Relaxed structures from a DFT study of the reaction Al(C2H5)3* → Al(C2H5)2* + C2H5* on Al/Ni-terminated NiAl(110) precovered with 5.3 C2H5 per nm²

They can include metastable forms and reference structures, such as a clean host or a free molecule. Learned potentials proposed many of the starting structures, and made any amorphous part.

A slab (Al32C10H25Ni32), relaxed in rev-vdW-DF2 with the first 32 atoms held:
99
Lattice="9.9787 0 0 -3.3262 9.408 0 0 0 27.5" pbc="T T F"
Ni 0 0 6
Al 2.495 0 6
Ni 4.989 0 6
Al 7.484 0 6
Al -0.832 2.352 6
Ni 1.663 2.352 6
Al 4.158 2.352 6
Ni 6.652 2.352 6
Ni -1.663 4.704 6
Al 0.832 4.704 6
Ni 3.326 4.704 6
Al 5.821 4.704 6
Al -2.495 7.056 6
Ni 0 7.056 6
Al 2.495 7.056 6
Ni 4.989 7.056 6
Al 0.832 1.176 8.037
Ni 3.326 1.176 8.037
Al 5.821 1.176 8.037
Ni 8.316 1.176 8.037
Ni 0 3.528 8.037
Al 2.495 3.528 8.037
Ni 4.989 3.528 8.037
Al 7.484 3.528 8.037
Al -0.832 5.88 8.037
Ni 1.663 5.88 8.037
Al 4.158 5.88 8.037
Ni 6.653 5.88 8.037
Ni -1.663 8.232 8.037
Al 0.832 8.232 8.037
Ni 3.326 8.232 8.037
Al 5.821 8.232 8.037
Ni 0.002 0.004 10.007
Al 2.467 0.025 10.008
Al 9.119 2.385 10.05
Al 5.834 4.703 9.999
Al -2.494 7.068 10.01
Ni 0.019 7.087 9.999
Al 2.498 7.051 9.999
Ni 4.962 7.053 10.003
Al 4.119 9.391 10.031
Ni 4.973 0.041 10.115
Ni 1.649 2.412 10.134
Al 0.84 4.726 10.121
Ni 3.304 4.672 10.094
Ni 8.308 4.706 10.052
Al 4.111 2.323 10.189
Ni 6.625 2.323 10.159
Ni 8.286 1.09 11.892
Ni 5.073 3.639 11.918
Ni 6.651 5.925 11.915
Al 0.728 1.209 12.037
Al -0.809 5.934 12.029
Ni 1.767 6.041 12.047
Ni -1.699 8.196 11.96
Al 0.797 8.226 12.018
Ni 3.264 8.212 11.973
Ni 3.101 0.95 12.117
Ni -0.03 3.558 12.05
Al 4.216 5.86 12.065
Al 5.783 8.22 12.057
Al 7.487 3.589 12.218
Al 5.78 1.187 12.428
Al 2.487 3.538 12.413
C 2.934 6.788 13.727
H -1.858 8.544 13.703
C 1.917 0.188 13.761
H 3.282 7.858 13.825
H -0.194 3.453 13.905
C 8.653 3.47 13.958
H 0.993 0.744 14.078
H 3.852 6.251 14.081
H 8.436 2.472 14.362
C 2.842 3.48 14.448
C 5.936 1.483 14.466
H 3.621 2.709 14.515
H 6.192 2.551 14.565
H 3.373 4.412 14.697
H -1.389 5.559 14.657
H 1.319 5.648 14.704
H 7.87 0.479 14.836
C 1.877 6.579 14.829
H 1.14 7.389 14.816
H 0.41 9.023 14.847
H 4.924 1.402 14.879
C 2.774 0.099 15.036
C 8.265 4.553 14.976
H 7.173 4.614 15.11
C 6.886 0.629 15.313
H 1.166 2.322 15.311
H 2.991 1.083 15.459
C 1.772 3.217 15.515
H 3.144 9.035 15.497
H 1.064 4.048 15.622
H 2.349 6.566 15.828
H -1.083 8.924 15.81
H -1.26 4.355 15.964
H 7.06 1.085 16.304
H 2.234 3.071 16.508
